Crystal record: AgCu2Br4 (I-4)

AgCu2Br4 was modelled from AgCu2I4 (I-4; itself a constructed crystal) by replacing I by Br.

The geometry is from r2SCAN (our DFT code, 500 eV cutoff) under symmetry constraints. Values from the hybrid HSE06 (our DFT code), PBEsol (our DFT code) and the machine-learned potential PET-OMat-S follow a separate relaxation.

Computing times, on virtual CPUs of a shared AMD EPYC server
Method | k-points | One run
r2SCAN (our DFT code) | 9×9×9 | 2.6 min on 1 CPU
PBEsol (our DFT code) | 9×9×9 | 95 s on 1 CPU
MS2 (VASP) | 9×9×9 | not given
OFR2 (VASP) | 9×9×9 | not given
HSE06 (our DFT code) | 7×7×7 | 70 s on 8 CPUs
PET-OMat-S | n/a | under 1 s on 1 CPU
One run is the wall time to compute the 7-atom cell from scratch, at fixed geometry with those k-points, plus any analysis of its bands, orbitals and charges, which differs between methods.

The formation energy's elemental references include the Br2 molecule. HSE06 tends to make a metal's bands too wide and its moments too large, so a GGA is often nearer to measurement. The density of states is a broadened average over interpolated bands, and can be 20% or more from the value at the Fermi level itself.

Property | Method and value
Formation energy (eV/atom) | r2SCAN gives −0.523, HSE06 gives −0.464, PBEsol gives −0.415, PET-OMat-S gives −0.461
Volume per atom (Å³) | r2SCAN gives 26.93, HSE06 gives 27.96, PBEsol gives 25.71, PET-OMat-S gives 27.95
Bulk modulus (GPa) | PBEsol gives 19, PET-OMat-S gives 14
Density of states at E_F (states/eV per atom) | r2SCAN gives 1.00, HSE06 gives 0.76, PBEsol gives 0.91
Shear modulus (GPa) | PBEsol gives 8, PET-OMat-S gives 6
Debye temperature from elasticity (K) | PBEsol gives 138, PET-OMat-S gives 122

It has no band gap in r2SCAN, and the states at the Fermi level are mainly Cu d and Br p. It has none in HSE06 either. The tight-binding model GFN1-xTB disagrees on the density of states at E_F, giving 2.05 states/eV per atom.

At 0 K, r2SCAN finds no imaginary vibration at the zone centre.

The crystal is tetragonal (I-4). Its primitive cell in fractional coordinates:
a, b, c = 6.871, 6.871, 6.871 Å; α, β, γ = 129.47°, 129.47°, 74.26°
Cu 0.5 0.5 0
Cu 0.25 0.75 0.5
Ag 0 0 0
Br 0.3996 0.8608 0.9929
Br 0.1393 0.1321 0.5388
Br 0.8679 0.4067 0.0071
Br 0.5933 0.6004 0.4612